Relaxed point defects in Ti3Nb2B6 (Cmmm)

Each is one defect in a periodic cell, named by the atoms that it adds and removes. Nearby atoms may have rearranged, and its site needn't be the most stable one. Unless it was free, the lattice is the bulk crystal's, which may come from another functional.

One interstitial F atom (B54FNb18Ti27), relaxed in PBEsol with the lattice free:
100
Lattice="9.2091 0 0 0 0 9.7585 -4.6045 -11.2759 0" pbc="T T T"
B -3.056 -10.444 1.634
B 0.006 -10.431 1.624
B 3.068 -10.444 1.634
B -1.514 -9.512 1.636
B 1.526 -9.512 1.636
Nb -1.535 -6.947 1.606
Nb 1.547 -6.947 1.606
Nb 0.006 -4.359 1.617
Nb 3.074 -4.347 1.623
Nb 6.147 -4.347 1.623
B 0.006 -1.83 1.618
B 3.078 -1.829 1.617
B 6.143 -1.829 1.617
B 1.547 -0.916 1.621
B 4.611 -0.906 1.621
B 7.674 -0.916 1.621
B 4.611 -9.61 1.739
Nb 4.611 -6.889 1.706
Ti -3.065 -8.758 3.243
Ti 0.006 -8.753 3.247
Ti 3.077 -8.758 3.243
B 0.006 -6.158 3.239
B -1.525 -5.158 3.238
B 1.537 -5.158 3.238
Ti 1.541 -2.564 3.243
Ti 4.611 -2.559 3.246
Ti 7.68 -2.564 3.243
B 3.066 -6.136 3.256
B 6.155 -6.136 3.256
B 4.611 -5.114 3.267
Ti 0.006 -0.044 3.258
Ti 3.079 -0.029 3.25
Ti 6.143 -0.029 3.25
B -3.063 -10.422 4.866
B 0.006 -10.419 4.866
B 3.075 -10.422 4.866
B -1.526 -9.497 4.866
B 1.538 -9.497 4.866
B 4.611 -9.499 4.866
Nb -1.527 -6.95 4.866
Nb 1.539 -6.95 4.866
Nb 4.611 -6.934 4.866
Nb 0.006 -4.369 4.866
Nb 3.063 -4.351 4.866
Nb 6.158 -4.351 4.866
B 0.006 -1.828 4.866
B 3.076 -1.824 4.866
B 6.145 -1.824 4.866
B 1.544 -0.905 4.866
B 4.611 -0.899 4.866
B 7.678 -0.905 4.866
Ti -3.065 -8.758 6.489
Ti 0.006 -8.753 6.485
Ti 3.077 -8.758 6.489
B 0.006 -6.158 6.493
B 3.066 -6.136 6.475
B 6.155 -6.136 6.475
B -1.525 -5.158 6.494
B 1.537 -5.158 6.494
B 4.611 -5.114 6.465
Ti 1.541 -2.564 6.488
Ti 4.611 -2.559 6.485
Ti 7.68 -2.564 6.488
Ti 0.006 -0.044 6.474
Ti 3.079 -0.029 6.481
Ti 6.143 -0.029 6.481
B 4.611 -9.61 7.992
Nb 4.611 -6.889 8.026
B -3.056 -10.444 8.098
B 0.006 -10.431 8.107
B 3.068 -10.444 8.098
B -1.514 -9.512 8.096
B 1.526 -9.512 8.096
Nb -1.535 -6.947 8.126
Nb 1.547 -6.947 8.126
Nb 0.006 -4.359 8.115
Nb 3.074 -4.347 8.108
Nb 6.147 -4.347 8.108
B 0.006 -1.83 8.113
B 3.078 -1.829 8.115
B 6.143 -1.829 8.115
B 1.547 -0.916 8.111
B 4.611 -0.906 8.11
B 7.674 -0.916 8.111
Ti -2.921 -8.843 9.745
Ti 0.006 -8.766 9.745
Ti 2.934 -8.843 9.745
F 4.611 -7.96 9.745
B 0.006 -6.142 9.745
B 3.045 -6.038 9.745
B 6.177 -6.038 9.745
B -1.515 -5.125 9.745
B 1.528 -5.125 9.745
B 4.611 -5.133 9.745
Ti 1.538 -2.555 9.745
Ti 4.611 -2.556 9.745
Ti 7.684 -2.555 9.745
Ti 0.006 -0.035 9.745
Ti 3.083 -0.037 9.745
Ti 6.139 -0.037 9.745
